Relaxed structures: Pnma Cr3C(010) on C2/c Lu2SiO5(20-1)

5 cells of Cr3C(010) on 2 of Lu2SiO5(20-1), with [101] along [010]; the film is strained by +3.8% and −4.9% in the plane and +1.4% along its normal. The learned potential PET-MAD placed the film on the substrate, for up to three pairs of terminations. DFT then relaxed up to 6 Å on each side of the interface, with the rest of the substrate held and the rest of the film rigid, and the same atoms of each slab alone.

The strained slab of Pnma Cr3C(010) alone (40 C and 120 Cr atoms), relaxed in r2SCAN+rVV10:
160
Lattice="6.5639 0 0 0 17.4338 0 0 0 25.6" pbc="T T F"
Cr 4.764 1.535 6.749
Cr 1.099 2.754 6.817
Cr 2.312 4.982 6.837
Cr 6.353 8.748 6.846
Cr 2.181 9.505 6.832
Cr 3.443 11.883 6.758
Cr 6.326 13.264 6.804
Cr 0.992 15.486 6.842
Cr 4.754 5.997 6.877
Cr 3.38 16.485 6.865
Cr 3.014 7.362 7.747
Cr 1.625 0.407 7.75
C 6.44 1.395 7.845
Cr 3.115 2.686 7.787
Cr 5.57 3.579 7.825
Cr 0.336 6.292 7.803
Cr 4.35 9.825 7.806
Cr 0.241 10.861 7.786
C 5.1 11.895 7.809
Cr 1.768 13.157 7.78
Cr 4.245 14.04 7.818
Cr 5.624 16.837 7.82
C 3.878 4.56 7.934
C 4.938 7.751 7.944
C 2.554 15.013 7.915
C 0.839 4.334 7.978
C 1.234 8.115 7.964
C 2.195 11.163 8.044
C 6.068 14.831 7.971
C 3.6 0.675 8.063
Cr 0.89 2.603 9.185
Cr 2.328 5.081 9.151
Cr 4.752 6.036 9.165
Cr 6.275 8.572 9.186
Cr 2.157 9.521 9.191
Cr 3.65 11.942 9.238
Cr 6.107 13.076 9.176
Cr 1.01 15.514 9.158
Cr 3.429 16.438 9.178
Cr 4.983 1.522 9.253
Cr 0.315 0.293 9.872
Cr 2.756 1.305 9.927
Cr 4.224 3.764 9.903
Cr 0.128 4.827 9.908
Cr 1.621 7.242 9.882
Cr 4.091 8.297 9.9
Cr 5.546 10.765 9.912
Cr 1.42 11.794 9.927
Cr 2.909 14.203 9.892
Cr 5.38 15.305 9.901
Cr 4.672 0.075 11.224
C 1.236 1.622 11.216
C 4.119 2.129 11.211
Cr 6.099 2.601 11.212
Cr 2.04 3.594 11.204
C 5.169 5.1 11.205
C 1.482 5.625 11.206
Cr 3.464 6.075 11.218
Cr 5.994 7.063 11.211
C 2.557 8.567 11.205
C 5.433 9.107 11.208
Cr 0.848 9.555 11.212
Cr 3.344 10.539 11.222
C 6.476 12.096 11.224
C 2.802 12.583 11.213
Cr 4.774 13.076 11.211
Cr 0.72 14.058 11.207
C 3.857 15.54 11.212
C 0.167 16.098 11.201
Cr 2.152 16.525 11.206
Cr 0.3 0.277 12.492
Cr 2.743 1.33 12.491
Cr 4.239 3.763 12.492
Cr 0.118 4.817 12.491
Cr 1.613 7.25 12.492
Cr 4.056 8.303 12.491
Cr 5.551 10.737 12.492
Cr 1.431 11.79 12.491
Cr 2.926 14.224 12.492
Cr 5.369 15.277 12.491
Cr 4.958 1.556 13.237
Cr 0.834 2.608 13.235
Cr 2.332 5.043 13.237
Cr 4.772 6.095 13.235
Cr 6.271 8.529 13.237
Cr 2.146 9.582 13.235
Cr 3.645 12.016 13.237
Cr 6.085 13.068 13.235
Cr 1.019 15.503 13.237
Cr 3.459 16.555 13.235
Cr 1.617 0.346 14.512
C 3.595 0.755 14.53
C 6.451 1.286 14.537
Cr 3.026 2.797 14.51
Cr 5.556 3.833 14.512
C 0.97 4.242 14.53
C 3.826 4.772 14.537
Cr 0.401 6.283 14.51
Cr 2.93 7.319 14.512
C 4.908 7.729 14.53
C 1.2 8.259 14.537
Cr 4.339 9.77 14.51
Cr 0.304 10.806 14.512
C 2.282 11.215 14.53
C 5.138 11.746 14.537
Cr 1.714 13.257 14.51
Cr 4.243 14.293 14.512
C 6.221 14.702 14.53
C 2.513 15.233 14.537
Cr 5.652 16.744 14.51
Cr 4.932 1.586 15.82
Cr 0.87 2.595 15.806
Cr 2.307 5.073 15.82
Cr 4.809 6.082 15.806
Cr 6.245 8.559 15.82
Cr 2.183 9.569 15.806
Cr 3.62 12.046 15.82
Cr 6.122 13.056 15.806
Cr 0.994 15.533 15.82
Cr 3.496 16.543 15.806
Cr 0.261 0.32 16.561
Cr 2.739 1.282 16.56
Cr 4.199 3.807 16.561
Cr 0.113 4.769 16.56
Cr 1.573 7.294 16.561
Cr 4.051 8.255 16.56
Cr 5.512 10.78 16.561
Cr 1.426 11.742 16.56
Cr 2.886 14.267 16.561
Cr 5.364 15.229 16.56
C 1.224 1.755 17.765
C 4.096 2.145 17.801
C 5.162 5.242 17.765
C 1.471 5.632 17.801
C 2.537 8.728 17.765
C 5.409 9.119 17.801
C 6.475 12.215 17.765
C 2.783 12.605 17.801
C 3.85 15.702 17.765
C 0.158 16.092 17.801
Cr 4.661 0.127 17.917
Cr 6.038 2.549 17.923
Cr 2.035 3.613 17.917
Cr 3.413 6.035 17.923
Cr 5.973 7.1 17.917
Cr 0.787 9.522 17.923
Cr 3.348 10.587 17.917
Cr 4.725 13.009 17.923
Cr 0.722 14.074 17.917
Cr 2.1 16.496 17.923
Cr 0.235 0.392 18.852
Cr 2.708 1.182 18.852
Cr 4.173 3.879 18.852
Cr 0.083 4.669 18.852
Cr 1.548 7.365 18.852
Cr 4.021 8.155 18.852
Cr 5.486 10.852 18.852
Cr 1.396 11.642 18.852
Cr 2.861 14.339 18.852
Cr 5.334 15.129 18.852

The interface (40 C, 120 Cr, 48 Lu, 120 O and 24 Si atoms), relaxed in r2SCAN+rVV10:
352
Lattice="6.5639 0 0 0 17.4338 0 0 0 48" pbc="T T F"
O 2.997 0.601 7.263
O 6.279 9.318 7.263
O 0.324 5.476 7.821
O 3.606 14.193 7.821
O 3.691 3.024 8.178
Lu 4.837 4.913 8.22
O 4.793 7.113 8.245
O 0.409 11.741 8.178
Lu 1.555 13.63 8.22
O 1.511 15.83 8.245
Si 2.693 1.709 8.359
Lu 0.307 7.59 8.437
Si 5.976 10.426 8.359
Lu 3.589 16.307 8.437
O 2.414 8.329 8.712
O 5.696 17.046 8.712
O 1.18 2.218 8.781
O 4.462 10.935 8.781
Lu 5.479 1.732 9.27
O 3.083 5.723 9.268
Si 3.546 7.3 9.258
Lu 2.197 10.449 9.27
O 6.365 14.44 9.268
Si 0.264 16.017 9.258
Lu 1.329 4.478 9.384
Lu 4.611 13.195 9.384
O 3.309 0.991 9.747
O 0.027 9.708 9.747
O 5.765 3.899 9.787
O 2.483 12.616 9.787
O 0.718 6.454 10.394
O 4 15.171 10.394
O 4.11 7.797 10.696
O 0.828 16.514 10.696
O 5.949 1.605 11.28
O 2.667 10.321 11.28
Lu 1.679 1.026 11.473
Lu 4.961 9.743 11.473
O 1.408 3.58 11.615
O 4.69 12.297 11.615
Lu 5.776 3.77 11.944
Si 0.562 6.829 11.946
Lu 2.494 12.487 11.944
Si 3.844 15.546 11.946
O 3.778 4.668 12.07
O 0.497 13.385 12.07
O 6.502 8.3 12.201
O 3.22 17.017 12.201
O 3.245 2.142 12.606
O 6.527 10.858 12.606
Si 2.674 3.656 12.675
O 6.132 5.783 12.688
Lu 4.1 6.755 12.67
Si 5.956 12.373 12.675
O 2.85 14.5 12.688
Lu 0.818 15.472 12.67
O 1.917 6.9 12.868
O 5.199 15.617 12.868
Lu 4.964 0.752 13.016
Lu 1.682 9.469 13.016
O 0.643 0.198 13.232
O 3.926 8.915 13.232
O 5.581 2.742 13.838
O 2.299 11.459 13.838
O 2.299 4.096 14.181
O 5.581 12.813 14.181
O 3.926 6.641 14.787
O 0.643 15.357 14.787
Lu 1.682 6.087 15.003
Lu 4.964 14.804 15.003
O 1.917 8.655 15.151
O 5.199 17.372 15.151
Lu 0.818 0.083 15.349
Si 5.956 3.183 15.345
Lu 4.1 8.8 15.349
Si 2.674 11.899 15.345
O 2.813 1.014 15.488
O 6.526 4.699 15.473
O 6.095 9.731 15.488
O 3.244 13.416 15.473
O 0.469 2.159 15.998
O 0.038 7.191 16.013
O 3.751 10.875 15.998
O 3.32 15.908 16.013
Lu 2.464 3.09 16.137
Si 0.608 8.707 16.141
Lu 5.746 11.806 16.137
Si 3.89 17.424 16.141
O 4.647 3.234 16.335
O 1.365 11.951 16.335
Lu 4.882 5.803 16.483
Lu 1.6 14.52 16.483
O 2.638 5.249 16.699
O 5.92 13.966 16.699
O 4.265 7.794 17.304
O 0.983 16.51 17.304
O 4.265 0.431 17.648
O 0.983 9.148 17.648
O 2.638 2.975 18.254
O 5.92 11.692 18.254
Lu 4.882 2.421 18.47
Lu 1.6 11.138 18.47
O 4.647 4.99 18.618
O 1.365 13.707 18.618
Lu 2.464 5.135 18.816
Si 3.89 8.234 18.811
Lu 5.746 13.852 18.816
Si 0.608 16.951 18.811
O 0.038 1.033 18.939
O 3.32 9.75 18.939
O 0.469 6.066 18.954
O 3.751 14.783 18.954
O 6.526 3.526 19.48
O 2.813 7.21 19.465
O 3.244 12.243 19.48
O 6.095 15.927 19.465
Si 5.956 5.042 19.608
Lu 0.818 8.141 19.603
Si 2.674 13.759 19.608
Lu 4.1 16.858 19.603
O 5.199 8.286 19.801
O 1.917 17.003 19.801
Lu 1.682 2.138 19.949
Lu 4.964 10.855 19.949
O 3.926 1.584 20.165
O 0.643 10.301 20.165
O 2.299 4.128 20.771
O 5.581 12.845 20.771
O 5.581 5.482 21.115
O 2.299 14.199 21.115
O 0.643 8.027 21.72
O 3.926 16.743 21.72
Lu 4.964 7.473 21.936
Lu 1.682 16.189 21.936
O 1.917 1.325 22.084
O 5.199 10.041 22.084
Lu 4.106 1.483 22.282
Si 2.685 4.564 22.271
Lu 0.809 10.184 22.296
Si 5.922 13.272 22.275
O 6.106 2.387 22.426
O 3.249 6.082 22.384
O 6.549 14.771 22.369
O 2.777 11.142 22.555
O 3.793 3.559 22.886
O 3.306 8.593 22.948
O 0.412 12.27 23.009
O 0.098 17.269 22.983
Si 0.619 1.379 23.104
Lu 5.76 4.481 23.124
Si 3.901 10.1 23.103
Lu 2.407 13.264 23.146
O 4.555 13.289 23.162
O 1.382 4.589 23.274
Lu 4.946 15.92 23.346
Lu 1.614 7.176 23.365
O 5.929 6.604 23.643
O 2.683 15.441 23.726
O 0.8 9.077 24.184
O 4.444 0.511 24.271
O 0.92 1.802 24.627
O 4.384 10.498 24.585
O 5.356 14.765 25.111
O 5.953 4.448 25.347
Lu 4.995 12.493 25.299
O 2.654 13.269 25.312
O 1.505 6.393 25.434
Lu 1.619 3.858 25.466
O 3.452 2.678 25.61
Si 3.889 1.113 25.675
Si 0.707 9.66 25.682
Lu 5.907 6.6 25.775
O 0.034 11.132 25.812
O 3.945 7.427 25.873
Lu 2.733 15.375 25.874
O 2.697 0.113 26.115
O 2.187 10.039 26.202
Lu 0.681 0.701 26.583
Si 2.669 6.699 26.569
O 6.299 8.657 26.568
Lu 4.242 9.599 26.613
Si 5.884 14.921 26.651
O 0.686 15.832 26.717
O 5.112 1.245 26.804
Lu 1.789 12.071 26.832
O 2.962 5.081 26.893
O 6.338 13.374 26.933
O 0.936 2.709 27.045
Lu 4.921 3.554 27.009
O 3.985 11.754 27.033
O 4.459 15.527 27.188
O 2.071 7.881 27.506
Cr 0.42 8.205 28.712
Cr 1.273 2.506 28.888
Cr 4.065 11.79 28.931
Cr 1.253 15.37 28.916
Cr 3.985 16.3 28.915
Cr 5.19 1.34 28.98
Cr 2.754 4.898 28.964
Cr 2.551 9.159 28.979
C 0.93 10.208 29.014
Cr 6.511 12.829 28.958
C 1.812 13.45 29.022
C 3.176 2.929 29.071
Cr 5.368 5.702 29.075
C 0.641 6.277 29.117
C 4.386 9.823 29.092
C 5.839 16.849 29.14
C 2.266 17.087 29.055
C 6.111 3.256 29.176
C 3.705 6.618 29.191
C 4.835 13.612 29.24
Cr 1.862 11.646 29.94
Cr 3.141 1.158 29.962
Cr 5.954 10.518 30.03
Cr 0.733 0.197 30.052
Cr 4.506 8.119 30.09
Cr 3.281 14.041 30.122
Cr 5.795 15.109 30.136
Cr 4.607 3.591 30.217
Cr 0.629 4.627 30.173
Cr 2.091 6.954 30.25
Cr 6.393 6.973 30.931
Cr 1.321 9.299 30.898
Cr 1.057 13.827 30.945
Cr 2.596 16.254 30.928
Cr 6.556 2.307 30.954
Cr 2.423 3.375 30.995
Cr 3.969 5.787 31.044
Cr 3.73 10.395 30.97
Cr 5.249 12.759 31.027
Cr 5.03 17.366 30.972
C 6.455 0.678 32.231
Cr 1.887 1.12 32.176
Cr 4.36 2.095 32.191
Cr 5.814 4.685 32.204
Cr 1.736 5.648 32.246
C 4.887 7.17 32.239
C 1.224 7.673 32.207
Cr 3.21 8.174 32.187
Cr 5.684 9.151 32.175
Cr 0.567 11.549 32.151
Cr 3.023 12.598 32.154
C 2.494 14.612 32.205
Cr 4.46 15.139 32.206
Cr 0.424 16.119 32.169
C 3.551 0.107 32.283
C 0.922 3.669 32.26
C 3.849 4.124 32.262
C 2.254 10.592 32.258
C 5.139 11.132 32.259
C 6.147 14.159 32.254
Cr 0.008 2.312 33.506
Cr 2.445 3.377 33.525
Cr 3.962 5.803 33.54
Cr 6.397 6.909 33.511
Cr 1.307 9.276 33.521
Cr 3.759 10.374 33.542
Cr 5.261 12.775 33.533
Cr 1.128 13.844 33.497
Cr 2.596 16.241 33.529
Cr 5.079 17.33 33.538
Cr 0.719 0.076 34.243
Cr 3.159 1.129 34.241
Cr 4.657 3.563 34.243
Cr 0.533 4.615 34.241
Cr 2.032 7.05 34.243
Cr 4.472 8.102 34.241
Cr 5.97 10.537 34.243
Cr 1.846 11.589 34.241
Cr 3.345 14.024 34.243
Cr 5.784 15.075 34.241
Cr 5.36 1.324 35.531
Cr 1.324 2.393 35.532
C 3.302 2.755 35.531
C 6.15 3.279 35.531
Cr 2.734 4.811 35.531
Cr 5.262 5.879 35.532
C 0.677 6.242 35.531
C 3.525 6.766 35.531
Cr 0.109 8.298 35.531
Cr 2.637 9.366 35.532
C 4.615 9.729 35.531
C 0.899 10.252 35.531
Cr 4.047 11.785 35.531
Cr 0.011 12.853 35.532
C 1.989 13.216 35.531
C 4.838 13.739 35.531
Cr 1.421 15.272 35.531
Cr 3.95 16.34 35.532
C 5.928 16.702 35.531
C 2.212 17.226 35.531
Cr 0.697 0.109 36.78
Cr 3.191 1.132 36.79
Cr 4.635 3.596 36.78
Cr 0.566 4.619 36.79
Cr 2.01 7.083 36.78
Cr 4.504 8.106 36.79
Cr 5.948 10.569 36.78
Cr 1.879 11.593 36.79
Cr 3.322 14.056 36.78
Cr 5.817 15.079 36.79
Cr 6.489 2.347 37.578
Cr 2.451 3.357 37.58
Cr 3.864 5.834 37.578
Cr 6.39 6.843 37.58
Cr 1.238 9.32 37.578
Cr 3.764 10.33 37.58
Cr 5.177 12.807 37.578
Cr 1.139 13.817 37.58
Cr 2.551 16.294 37.578
Cr 5.077 17.304 37.58
C 3.548 0.153 38.811
C 0.922 3.64 38.811
C 4.861 7.126 38.811
C 2.235 10.613 38.811
C 6.173 14.1 38.811
C 6.378 0.742 38.857
Cr 1.813 1.124 38.861
Cr 4.345 2.145 38.894
C 3.752 4.229 38.857
Cr 5.751 4.611 38.861
Cr 1.719 5.631 38.894
C 1.127 7.716 38.857
Cr 3.126 8.098 38.861
Cr 5.658 9.118 38.894
C 5.065 11.203 38.857
Cr 0.5 11.584 38.861
Cr 3.032 12.605 38.894
C 2.44 14.689 38.857
Cr 4.439 15.071 38.861
Cr 0.407 16.092 38.894
Cr 5.007 0.007 40.141
Cr 2.381 3.494 40.141
Cr 6.319 6.981 40.141
Cr 3.694 10.468 40.141
Cr 1.068 13.955 40.141
Cr 0.081 2.336 40.157
Cr 4.019 5.823 40.157
Cr 1.393 9.309 40.157
Cr 5.332 12.796 40.157
Cr 2.706 16.283 40.157
Cr 2.827 1.277 40.684
Cr 4.627 3.254 40.686
Cr 0.202 4.763 40.684
Cr 2.001 6.741 40.686
Cr 4.14 8.25 40.684
Cr 5.939 10.228 40.686
Cr 1.514 11.737 40.684
Cr 3.314 13.714 40.686
Cr 5.453 15.224 40.684
Cr 0.688 17.201 40.686

The strained slab of Pnma Cr3C(010) alone (40 C and 120 Cr atoms), relaxed in r2SCAN+rVV10:
160
Lattice="6.5639 0 0 0 17.4338 0 0 0 25.6" pbc="T T F"
Cr 5.318 1.416 6.981
Cr 1.309 2.388 6.958
C 3.174 2.968 7.024
C 6.192 3.266 7.019
Cr 2.692 4.902 6.981
Cr 5.247 5.874 6.958
C 0.548 6.455 7.024
C 3.566 6.752 7.019
Cr 0.067 8.389 6.981
Cr 2.622 9.361 6.958
C 4.487 9.942 7.024
C 0.94 10.239 7.019
Cr 4.005 11.876 6.981
Cr 6.56 12.848 6.958
C 1.861 13.428 7.024
C 4.878 13.726 7.019
Cr 1.379 15.362 6.981
Cr 3.935 16.335 6.958
C 5.799 16.915 7.024
C 2.253 17.212 7.019
Cr 3.169 1.231 8.013
Cr 0.543 4.718 8.013
Cr 4.481 8.205 8.013
Cr 1.856 11.691 8.012
Cr 5.794 15.178 8.012
Cr 0.72 0.13 8.084
Cr 4.658 3.617 8.085
Cr 2.033 7.103 8.084
Cr 5.971 10.59 8.084
Cr 3.345 14.077 8.085
Cr 0.019 2.362 8.89
Cr 2.413 3.473 8.911
Cr 3.957 5.849 8.89
Cr 6.351 6.961 8.911
Cr 1.331 9.335 8.89
Cr 3.726 10.447 8.911
Cr 5.27 12.822 8.89
Cr 1.1 13.934 8.911
Cr 2.644 16.309 8.89
Cr 5.038 17.42 8.911
Cr 1.877 1.216 10.145
Cr 4.361 2.205 10.13
Cr 5.816 4.703 10.145
Cr 1.735 5.692 10.13
Cr 3.19 8.19 10.145
Cr 5.673 9.179 10.13
Cr 0.564 11.676 10.145
Cr 3.048 12.665 10.13
Cr 4.503 15.163 10.145
Cr 0.422 16.153 10.13
C 3.554 0.229 10.209
C 6.465 0.733 10.18
C 0.928 3.716 10.209
C 3.84 4.22 10.18
C 4.866 7.203 10.209
C 1.214 7.707 10.18
C 2.241 10.689 10.21
C 5.152 11.194 10.18
C 6.179 14.176 10.209
C 2.527 14.68 10.18
Cr 0.004 2.368 11.468
Cr 2.453 3.459 11.47
Cr 3.942 5.854 11.468
Cr 6.392 6.946 11.47
Cr 1.317 9.341 11.468
Cr 3.766 10.432 11.47
Cr 5.255 12.828 11.468
Cr 1.141 13.919 11.47
Cr 2.63 16.315 11.468
Cr 5.079 17.406 11.47
Cr 0.722 0.138 12.189
Cr 3.161 1.19 12.187
Cr 4.66 3.625 12.189
Cr 0.536 4.677 12.187
Cr 2.034 7.112 12.189
Cr 4.474 8.164 12.187
Cr 5.973 10.599 12.189
Cr 1.848 11.651 12.187
Cr 3.347 14.085 12.189
Cr 5.787 15.137 12.187
Cr 5.362 1.386 13.477
Cr 1.326 2.454 13.478
C 3.305 2.817 13.477
C 6.153 3.341 13.477
Cr 2.737 4.873 13.477
Cr 5.265 5.941 13.478
C 0.679 6.304 13.477
C 3.527 6.827 13.477
Cr 0.111 8.36 13.477
Cr 2.639 9.428 13.478
C 4.617 9.791 13.477
C 0.902 10.314 13.477
Cr 4.049 11.847 13.477
Cr 0.013 12.915 13.478
C 1.992 13.277 13.477
C 4.84 13.801 13.477
Cr 1.424 15.333 13.477
Cr 3.952 16.401 13.478
C 5.93 16.764 13.477
C 2.214 17.288 13.477
Cr 0.699 0.171 14.725
Cr 3.194 1.194 14.736
Cr 4.637 3.658 14.725
Cr 0.568 4.681 14.736
Cr 2.012 7.145 14.725
Cr 4.506 8.168 14.736
Cr 5.95 10.631 14.725
Cr 1.881 11.655 14.736
Cr 3.325 14.118 14.725
Cr 5.819 15.141 14.736
Cr 6.492 2.409 15.523
Cr 2.454 3.418 15.526
Cr 3.866 5.896 15.523
Cr 6.392 6.905 15.526
Cr 1.241 9.382 15.523
Cr 3.766 10.392 15.526
Cr 5.179 12.869 15.523
Cr 1.141 13.879 15.526
Cr 2.553 16.356 15.523
Cr 5.079 17.365 15.526
C 3.55 0.215 16.757
C 6.38 0.804 16.803
Cr 1.815 1.186 16.807
Cr 4.347 2.206 16.84
C 0.924 3.701 16.757
C 3.755 4.291 16.803
Cr 5.754 4.673 16.807
Cr 1.722 5.693 16.84
C 4.863 7.188 16.757
C 1.129 7.778 16.803
Cr 3.128 8.159 16.807
Cr 5.66 9.18 16.84
C 2.237 10.675 16.757
C 5.068 11.264 16.803
Cr 0.503 11.646 16.807
Cr 3.035 12.667 16.84
C 6.176 14.162 16.757
C 2.442 14.751 16.803
Cr 4.441 15.133 16.807
Cr 0.409 16.154 16.84
Cr 5.009 0.069 18.086
Cr 0.083 2.398 18.103
Cr 2.383 3.556 18.086
Cr 4.021 5.884 18.103
Cr 6.322 7.043 18.086
Cr 1.396 9.371 18.103
Cr 3.696 10.53 18.086
Cr 5.334 12.858 18.103
Cr 1.071 14.016 18.086
Cr 2.708 16.345 18.103
Cr 2.829 1.338 18.63
Cr 4.629 3.316 18.632
Cr 0.204 4.825 18.63
Cr 2.003 6.803 18.632
Cr 4.142 8.312 18.63
Cr 5.942 10.29 18.632
Cr 1.516 11.799 18.63
Cr 3.316 13.776 18.632
Cr 5.455 15.286 18.63
Cr 0.691 17.263 18.632
